Relaxed structures: P-3m1 MgBe2N2(0001) on Fd-3m Ge(111)

7 cells of MgBe2N2(0001) on 4 of Ge(111), with [41-50] along [10-1]; the film is strained by +3.0% and +3.0% in the plane and −0.8% along its normal. The learned potential PET-MAD placed the film on the substrate, for up to three pairs of terminations. DFT then relaxed up to 6 Å on each side of the interface, with the rest of the substrate held and the rest of the film rigid, and the same atoms of each slab alone.

The interface (56 Be, 56 Ge, 4 H, 28 Mg and 56 N atoms), relaxed in r2SCAN+rVV10:
200
Lattice="8.0016 0 0 -4.0008 6.9296 0 0 0 56" pbc="T T F"
H 2.011 1.156 6.539
H 6.012 1.156 6.539
H 0.01 4.621 6.539
H 4.011 4.621 6.539
Ge 2.009 1.157 8.081
Ge 6.01 1.157 8.081
Ge 0.009 4.622 8.081
Ge 4.01 4.622 8.081
Ge 0.008 2.312 8.86
Ge 4.009 2.312 8.86
Ge -1.992 5.776 8.86
Ge 2.008 5.776 8.86
Ge 0.007 2.311 11.305
Ge 4.008 2.311 11.305
Ge -1.993 5.775 11.305
Ge 2.008 5.775 11.305
Ge 0.007 0.001 12.127
Ge 4.008 0.001 12.127
Ge -1.993 3.465 12.127
Ge 2.007 3.465 12.127
Ge 0 0 14.576
Ge 4.001 0 14.576
Ge -2 3.465 14.576
Ge 2 3.465 14.576
Ge 2 1.155 15.393
Ge 6.001 1.155 15.393
Ge 0 4.62 15.393
Ge 4.001 4.62 15.393
Ge 2 1.155 17.843
Ge 6.001 1.155 17.843
Ge 0 4.62 17.843
Ge 4.001 4.62 17.843
Ge 0 2.31 18.66
Ge 4.001 2.31 18.66
Ge -2 5.775 18.66
Ge 2 5.775 18.66
Ge 0 2.31 21.11
Ge 4.001 2.31 21.11
Ge -2 5.775 21.11
Ge 2 5.775 21.11
Ge 0 0 21.926
Ge 4.001 0 21.926
Ge -2 3.465 21.926
Ge 2 3.465 21.926
Ge 3.95 0.031 24.366
Ge -1.979 3.514 24.368
Ge 1.982 3.479 24.425
Ge 3.995 6.921 24.385
Ge 5.962 1.192 25.062
Ge 4.014 4.617 25.221
Ge -0.013 4.686 25.233
Ge 1.957 1.163 25.258
Ge 6.08 1.147 27.494
Ge 1.907 1.176 27.749
Ge 4.037 4.573 27.696
Ge 0.097 4.695 27.692
Ge 4.043 2.214 28.312
Ge -0.103 2.401 28.462
Ge 2.115 5.863 28.452
Ge -1.97 5.759 28.659
Be -0.793 2.439 30.703
N -1.993 5.741 30.686
Be 2.572 6.368 30.712
Be 1.38 0.565 30.76
Be 4.28 1.476 30.761
Be 4.801 4.332 30.76
Be -0.155 5.418 30.768
Be 2.015 3.448 30.892
N -0.261 0.76 31.242
N 2.544 1.79 31.226
N 5.455 2.789 31.201
N 0.824 6.76 31.232
N 0.331 3.821 31.261
N 3.179 4.711 31.258
Mg 6.022 1.125 32.55
Mg 3.198 0.214 32.627
Mg 0.855 2.111 32.629
Mg 3.738 3.111 32.637
Mg -1.374 4.017 32.606
Mg 1.437 5.107 32.636
Mg 4.205 6.084 32.617
N 1.442 0.46 33.995
N 4.3 1.471 34.018
N -0.844 2.445 34.016
N 2.011 3.441 34.031
N 4.881 4.439 33.992
N -0.289 5.428 33.996
N 2.573 6.411 34.02
Be -0.287 0.802 34.49
Be 2.58 1.802 34.499
Be 5.447 2.772 34.489
Be 0.302 3.769 34.496
Be 3.145 4.758 34.498
Be -1.99 5.75 34.473
Be 0.873 6.754 34.491
Be 1.438 0.474 35.757
Be 4.296 1.464 35.757
Be -0.848 2.454 35.757
Be 2.01 3.444 35.757
Be 4.867 4.434 35.757
Be -0.277 5.424 35.757
Be 2.581 6.414 35.757
N -0.277 0.804 36.241
N 2.58 1.794 36.241
N 5.438 2.783 36.241
N 0.294 3.773 36.241
N 3.152 4.763 36.241
N -1.992 5.753 36.241
N 0.866 6.743 36.241
Mg 3.152 0.144 37.629
Mg 6.01 1.134 37.629
Mg 0.866 2.124 37.629
Mg 3.724 3.114 37.629
Mg -1.42 4.104 37.629
Mg 1.437 5.093 37.629
Mg 4.295 6.083 37.629
N 1.438 0.475 39.017
N 4.296 1.465 39.017
N -0.848 2.454 39.017
N 2.01 3.445 39.017
N 4.868 4.434 39.017
N -0.276 5.424 39.017
N 2.582 6.414 39.017
Be -0.277 0.804 39.501
Be 2.581 1.794 39.501
Be 5.438 2.784 39.501
Be 0.295 3.774 39.501
Be 3.152 4.764 39.501
Be -1.992 5.754 39.501
Be 0.866 6.744 39.501
Be 1.438 0.474 40.77
Be 4.296 1.464 40.77
Be -0.848 2.454 40.77
Be 2.01 3.444 40.77
Be 4.867 4.434 40.77
Be -0.277 5.424 40.77
Be 2.581 6.414 40.77
N -0.277 0.804 41.254
N 2.58 1.794 41.254
N 5.438 2.783 41.254
N 0.294 3.773 41.254
N 3.152 4.763 41.254
N -1.992 5.753 41.254
N 0.866 6.743 41.254
Mg 3.152 0.144 42.643
Mg 6.01 1.134 42.643
Mg 0.866 2.124 42.643
Mg 3.724 3.114 42.643
Mg -1.42 4.104 42.643
Mg 1.437 5.093 42.643
Mg 4.295 6.083 42.643
N 1.438 0.475 44.031
N 4.296 1.465 44.031
N -0.848 2.454 44.031
N 2.01 3.445 44.031
N 4.868 4.434 44.031
N -0.276 5.424 44.031
N 2.582 6.414 44.031
Be -0.277 0.804 44.515
Be 2.581 1.794 44.515
Be 5.438 2.784 44.515
Be 0.295 3.774 44.515
Be 3.152 4.764 44.515
Be -1.992 5.754 44.515
Be 0.866 6.744 44.515
Be 1.437 0.473 45.777
Be 4.295 1.463 45.777
Be -0.849 2.453 45.777
Be 2.009 3.443 45.777
Be 4.866 4.433 45.777
Be -0.278 5.423 45.777
Be 2.58 6.413 45.777
N -0.277 0.803 46.252
N 2.581 1.793 46.252
N 5.439 2.783 46.252
N 0.295 3.773 46.252
N 3.152 4.763 46.252
N -1.992 5.753 46.252
N 0.866 6.743 46.252
Mg 3.153 0.144 47.646
Mg 6.011 1.134 47.646
Mg 0.867 2.124 47.646
Mg 3.724 3.114 47.646
Mg -1.419 4.104 47.646
Mg 1.438 5.094 47.646
Mg 4.296 6.084 47.646
N 1.439 0.472 49.087
N 4.296 1.462 49.087
N -0.847 2.452 49.087
N 2.01 3.442 49.087
N 4.868 4.431 49.087
N -0.276 5.421 49.087
N 2.582 6.411 49.087
Be -0.277 0.802 49.426
Be 2.581 1.792 49.426
Be 5.439 2.782 49.426
Be 0.295 3.772 49.426
Be 3.152 4.762 49.426
Be -1.992 5.752 49.426
Be 0.866 6.742 49.426

The strained slab of P-3m1 MgBe2N2(0001) alone (56 Be, 28 Mg and 56 N atoms), relaxed in r2SCAN+rVV10:
140
Lattice="8.0016 0 0 -4.0008 6.9296 0 0 0 32" pbc="T T F"
Be 1.427 0.499 6.7
Be 4.284 1.489 6.7
Be -0.86 2.479 6.7
Be 1.998 3.469 6.7
Be 4.856 4.459 6.7
Be -0.288 5.449 6.7
Be 2.57 6.439 6.7
N -0.288 0.829 7.038
N 2.569 1.819 7.038
N 5.427 2.809 7.038
N 0.283 3.799 7.038
N 3.141 4.789 7.038
N -2.003 5.779 7.038
N 0.855 6.769 7.038
Mg 3.142 0.169 8.482
Mg 5.999 1.159 8.482
Mg 0.855 2.149 8.482
Mg 3.713 3.139 8.482
Mg -1.431 4.129 8.482
Mg 1.427 5.119 8.482
Mg 4.285 6.109 8.482
N 1.427 0.499 9.875
N 4.285 1.489 9.875
N -0.859 2.479 9.875
N 1.998 3.469 9.875
N 4.856 4.459 9.875
N -0.288 5.449 9.875
N 2.57 6.439 9.875
Be -0.288 0.829 10.357
Be 2.57 1.819 10.357
Be 5.427 2.809 10.357
Be 0.284 3.799 10.357
Be 3.141 4.789 10.357
Be -2.003 5.779 10.357
Be 0.855 6.769 10.357
Be 1.427 0.5 11.621
Be 4.285 1.489 11.621
Be -0.859 2.479 11.621
Be 1.999 3.469 11.621
Be 4.856 4.459 11.621
Be -0.288 5.449 11.621
Be 2.57 6.439 11.621
N -0.288 0.829 12.105
N 2.569 1.819 12.105
N 5.427 2.809 12.105
N 0.283 3.799 12.105
N 3.141 4.789 12.105
N -2.003 5.779 12.105
N 0.855 6.769 12.105
Mg 3.141 0.169 13.493
Mg 5.999 1.159 13.493
Mg 0.855 2.149 13.493
Mg 3.713 3.139 13.493
Mg -1.431 4.129 13.493
Mg 1.427 5.119 13.493
Mg 4.284 6.109 13.493
N 1.428 0.5 14.881
N 4.285 1.49 14.881
N -0.859 2.48 14.881
N 1.999 3.47 14.881
N 4.857 4.46 14.881
N -0.287 5.45 14.881
N 2.571 6.44 14.881
Be -0.288 0.83 15.366
Be 2.57 1.82 15.366
Be 5.427 2.81 15.366
Be 0.284 3.8 15.366
Be 3.141 4.79 15.366
Be -2.003 5.78 15.366
Be 0.855 6.77 15.366
Be 1.427 0.5 16.634
Be 4.285 1.489 16.634
Be -0.859 2.479 16.634
Be 1.999 3.469 16.634
Be 4.856 4.459 16.634
Be -0.288 5.449 16.634
Be 2.57 6.439 16.634
N -0.288 0.829 17.119
N 2.569 1.819 17.119
N 5.427 2.809 17.119
N 0.283 3.799 17.119
N 3.141 4.789 17.119
N -2.003 5.779 17.119
N 0.855 6.769 17.119
Mg 3.141 0.169 18.507
Mg 5.999 1.159 18.507
Mg 0.855 2.149 18.507
Mg 3.713 3.139 18.507
Mg -1.431 4.129 18.507
Mg 1.427 5.119 18.507
Mg 4.284 6.109 18.507
N 1.428 0.5 19.895
N 4.285 1.49 19.895
N -0.859 2.48 19.895
N 1.999 3.47 19.895
N 4.857 4.46 19.895
N -0.287 5.45 19.895
N 2.571 6.44 19.895
Be -0.288 0.83 20.379
Be 2.57 1.82 20.379
Be 5.427 2.81 20.379
Be 0.284 3.8 20.379
Be 3.141 4.79 20.379
Be -2.003 5.78 20.379
Be 0.855 6.77 20.379
Be 1.426 0.499 21.641
Be 4.284 1.489 21.641
Be -0.86 2.479 21.641
Be 1.998 3.469 21.641
Be 4.855 4.459 21.641
Be -0.289 5.449 21.641
Be 2.569 6.439 21.641
N -0.288 0.829 22.116
N 2.57 1.819 22.116
N 5.428 2.809 22.116
N 0.284 3.799 22.116
N 3.141 4.788 22.116
N -2.003 5.778 22.116
N 0.855 6.768 22.116
Mg 3.142 0.17 23.511
Mg 6 1.159 23.511
Mg 0.856 2.149 23.511
Mg 3.713 3.139 23.511
Mg -1.43 4.129 23.511
Mg 1.427 5.119 23.511
Mg 4.285 6.109 23.511
N 1.428 0.497 24.951
N 4.285 1.487 24.951
N -0.859 2.477 24.951
N 1.999 3.467 24.951
N 4.857 4.457 24.951
N -0.287 5.447 24.951
N 2.571 6.437 24.951
Be -0.288 0.828 25.29
Be 2.57 1.818 25.29
Be 5.428 2.808 25.29
Be 0.284 3.798 25.29
Be 3.141 4.787 25.29
Be -2.002 5.777 25.29
Be 0.855 6.767 25.29
